Relaxed crystal structures

ZnZr8N4 (I4/m), relaxed in PBEsol:
{"group": "I4/m", "cell": {"a": 11.223, "c": 3.261}, "sites": [["Zn", "2a", 0, 0, 0], ["Zr", "8h", 0.0412, 0.3398, 0], ["Zr", "8h", 0.3174, 0.3545, 0], ["N", "8h", 0.155, 0.6817, 0]]}
